Relaxed structures from a DFT study of perovskite SrHfO3 with 1 Al for Hf and 1 Nb for Hf in 8 formula units; lowest arrangement found, stress-free

They can include metastable forms, forms that only their symmetry keeps from distorting, and reference structures, such as a clean host or a free molecule. Many lattices were held, and may come from another functional. Learned potentials proposed many of the starting structures, and made any amorphous part.

A crystal, started in the perovskite structure (AlHf6NbSr8O24), loosely relaxed in PBEsol with the lattice free:
{"group": "P-1", "cell": {"a": 8.044, "b": 8.054, "c": 8.066, "alpha": 90.03, "beta": 90.08, "gamma": 90.07}, "sites": [["Al", "1a", 0, 0, 0], ["Hf", "1b", 0, 0, 0.5], ["Hf", "1c", 0, 0.5, 0], ["Hf", "1d", 0.5, 0, 0], ["Hf", "1f", 0.5, 0, 0.5], ["Hf", "1g", 0, 0.5, 0.5], ["Hf", "1h", 0.5, 0.5, 0.5], ["Nb", "1e", 0.5, 0.5, 0], ["O", "2i", 0.0088, 0.7566, 0.0032], ["O", "2i", 0.0116, 0.0015, 0.242], ["O", "2i", 0.0484, 0.5049, 0.7509], ["O", "2i", 0.0501, 0.2502, 0.5008], ["O", "2i", 0.2433, 0.0061, 0.9864], ["O", "2i", 0.2501, 0.9472, 0.5098], ["O", "2i", 0.2508, 0.5411, 0.4507], ["O", "2i", 0.257, 0.4881, 0.041], ["O", "2i", 0.4497, 0.2507, 0.5365], ["O", "2i", 0.4614, 0.5406, 0.7589], ["O", "2i", 0.4832, 0.0414, 0.2492], ["O", "2i", 0.4925, 0.7432, 0.0418], ["Sr", "2i", 0.2354, 0.2426, 0.7634], ["Sr", "2i", 0.2357, 0.7648, 0.7619], ["Sr", "2i", 0.2415, 0.7683, 0.2411], ["Sr", "2i", 0.2446, 0.2475, 0.2517]]}

A crystal, started in the perovskite structure (AlHf6NbSr8O24), loosely relaxed in PBEsol with the lattice free:
{"group": "R-3", "cell": {"a": 11.399, "c": 13.932}, "sites": [["Al", "3a", 0, 0, 0], ["Hf", "9d", 0, 0.5, 0.5], ["Hf", "9e", 0, 0.5, 0], ["Nb", "3b", 0, 0, 0.5], ["O", "18f", 0.0119, 0.7837, 0.7372], ["O", "18f", 0.0155, 0.7312, 0.2353], ["O", "18f", 0.039, 0.8795, 0.4169], ["O", "18f", 0.0755, 0.1623, 0.9198], ["Sr", "6c", 0, 0, 0.2448], ["Sr", "18f", 0.0181, 0.5066, 0.7471]]}

A crystal, started in the perovskite structure (AlHf6NbSr8O24), relaxed in PBEsol with the lattice free:
{"group": "P-1", "cell": {"a": 8.048, "b": 8.051, "c": 8.069, "alpha": 90.06, "beta": 90.08, "gamma": 90.06}, "sites": [["Al", "1h", 0.5, 0.5, 0.5], ["Hf", "1a", 0, 0, 0], ["Hf", "1b", 0, 0, 0.5], ["Hf", "1c", 0, 0.5, 0], ["Hf", "1d", 0.5, 0, 0], ["Hf", "1f", 0.5, 0, 0.5], ["Hf", "1g", 0, 0.5, 0.5], ["Nb", "1e", 0.5, 0.5, 0], ["O", "2i", 0.0037, 0.4492, 0.7506], ["O", "2i", 0.0101, 0.2502, 0.4523], ["O", "2i", 0.0362, 0.7485, 0.9493], ["O", "2i", 0.0497, 0.9589, 0.2502], ["O", "2i", 0.2504, 0.9952, 0.5513], ["O", "2i", 0.2514, 0.046, 0.9583], ["O", "2i", 0.2564, 0.4593, 0.0085], ["O", "2i", 0.2598, 0.5082, 0.4962], ["O", "2i", 0.452, 0.007, 0.2493], ["O", "2i", 0.4565, 0.7434, 0.0027], ["O", "2i", 0.4932, 0.5031, 0.7534], ["O", "2i", 0.4941, 0.2598, 0.5057], ["Sr", "2i", 0.2485, 0.2476, 0.2502], ["Sr", "2i", 0.2561, 0.2594, 0.7333], ["Sr", "2i", 0.262, 0.7361, 0.2601], ["Sr", "2i", 0.2621, 0.7424, 0.7366]]}

A crystal, started in the perovskite structure (AlHf6NbSr8O24), relaxed in r2SCAN+rVV10 with the lattice free:
{"group": "P-1", "cell": {"a": 8.055, "b": 8.056, "c": 8.075, "alpha": 90.09, "beta": 90.1, "gamma": 90.09}, "sites": [["Al", "1h", 0.5, 0.5, 0.5], ["Hf", "1a", 0, 0, 0], ["Hf", "1b", 0, 0, 0.5], ["Hf", "1c", 0, 0.5, 0], ["Hf", "1d", 0.5, 0, 0], ["Hf", "1f", 0.5, 0, 0.5], ["Hf", "1g", 0, 0.5, 0.5], ["Nb", "1e", 0.5, 0.5, 0], ["O", "2i", 0.0034, 0.4517, 0.7505], ["O", "2i", 0.0086, 0.2503, 0.4544], ["O", "2i", 0.0354, 0.7485, 0.9514], ["O", "2i", 0.0476, 0.96, 0.2503], ["O", "2i", 0.2504, 0.996, 0.5485], ["O", "2i", 0.2515, 0.0438, 0.9592], ["O", "2i", 0.2564, 0.4606, 0.0077], ["O", "2i", 0.2603, 0.5066, 0.4962], ["O", "2i", 0.4543, 0.007, 0.2493], ["O", "2i", 0.4582, 0.7434, 0.0032], ["O", "2i", 0.4939, 0.5034, 0.7531], ["O", "2i", 0.495, 0.2602, 0.5054], ["Sr", "2i", 0.2496, 0.2492, 0.252], ["Sr", "2i", 0.2563, 0.2591, 0.7339], ["Sr", "2i", 0.2612, 0.7367, 0.2606], ["Sr", "2i", 0.2619, 0.7428, 0.7373]]}

A crystal, started in the perovskite structure (AlHf6NbSr8O24), relaxed in LDA with the lattice free:
{"group": "P-1", "cell": {"a": 7.979, "b": 7.982, "c": 7.996, "alpha": 90.1, "beta": 90.12, "gamma": 90.1}, "sites": [["Al", "1h", 0.5, 0.5, 0.5], ["Hf", "1a", 0, 0, 0], ["Hf", "1b", 0, 0, 0.5], ["Hf", "1c", 0, 0.5, 0], ["Hf", "1d", 0.5, 0, 0], ["Hf", "1f", 0.5, 0, 0.5], ["Hf", "1g", 0, 0.5, 0.5], ["Nb", "1e", 0.5, 0.5, 0], ["O", "2i", 0.0033, 0.4468, 0.7506], ["O", "2i", 0.0098, 0.2502, 0.4501], ["O", "2i", 0.0376, 0.7486, 0.9473], ["O", "2i", 0.0518, 0.958, 0.2502], ["O", "2i", 0.2504, 0.9957, 0.5538], ["O", "2i", 0.2514, 0.0484, 0.9573], ["O", "2i", 0.2563, 0.4569, 0.0083], ["O", "2i", 0.2601, 0.508, 0.4963], ["O", "2i", 0.4497, 0.0065, 0.2492], ["O", "2i", 0.454, 0.7434, 0.0021], ["O", "2i", 0.4933, 0.5026, 0.7525], ["O", "2i", 0.4944, 0.26, 0.5053], ["Sr", "2i", 0.248, 0.247, 0.2496], ["Sr", "2i", 0.2563, 0.2602, 0.7326], ["Sr", "2i", 0.2627, 0.7354, 0.2602], ["Sr", "2i", 0.2628, 0.7422, 0.7359]]}
